Sn2Se3 (Pnma)

The starting structure is a guess, made by putting other elements into another crystal's structure, and relaxing or resizing it with learned potentials.

Method
r2SCAN: meta-GGA DFT (VASP), gave the structure
HSE06: hybrid DFT (VASP), at the r2SCAN geometry
PBEsol: plane-wave DFT (GPAW), relaxed for itself
SevenNet-l3i5: machine-learned potential, relaxed for itself

Computing times, on virtual CPUs of a shared Intel Xeon server
Method | k-points | One run
r2SCAN (VASP) | 2×5×2 | not given
r2SCAN (GPAW) | 2×5×2 | 28 min on 8 CPUs
PBEsol (GPAW) | 2×5×2 | 3.4 min on 6 CPUs
HSE03 (VASP) | 1×3×1 | not given
HSE06 (VASP) | 1×3×1 | not given
SevenNet-l3i5 | n/a | under 1 s on 1 CPU
One run is the wall time to compute the 20-atom cell from scratch, at fixed geometry with those k-points, plus any analysis of its bands, orbitals and charges, which differs between methods.

Structure
data_Sn2Se3
_symmetry_space_group_name_H-M 'Pnma'
_symmetry_Int_Tables_number 62
_cell_length_a 9.569
_cell_length_b 3.943
_cell_length_c 14.934
_cell_angle_alpha 90
_cell_angle_beta 90
_cell_angle_gamma 90
loop_
_atom_site_label
_atom_site_fract_x
_atom_site_fract_y
_atom_site_fract_z
Se1 0.0214 0.25 0.6077
Se2 0.1661 0.25 0.0061
Se3 0.2795 0.25 0.288
Sn1 0.0335 0.25 0.837
Sn2 0.159 0.25 0.4488

Stability
At 0 K, PBEsol finds no imaginary vibration at the zone centre.

Properties
Property | Method and value
Band gap (eV) | r2SCAN gives 0.53, HSE06 gives 0.89
Formation energy (eV/atom) | r2SCAN gives −0.431, PBEsol gives −0.386, SevenNet-l3i5 gives −0.377
Volume per atom (Å³) | r2SCAN gives 28.18, PBEsol gives 25.67, SevenNet-l3i5 gives 29.82
Bulk modulus (GPa) | PBEsol gives 30, SevenNet-l3i5 gives 12
Harmonic-mean hole mass (m_e) | r2SCAN gives 0.62
Shear modulus (GPa) | PBEsol gives 15, SevenNet-l3i5 gives 6
Debye temperature from elasticity (K) | PBEsol gives 174, SevenNet-l3i5 gives 111

In r2SCAN the gap is indirect; the valence edge is mainly Se p and Sn s; the conduction edge is mainly Se p and Sn s. Local-orbital LDA in the program SIESTA disagrees on the band gap, giving 0.29 eV.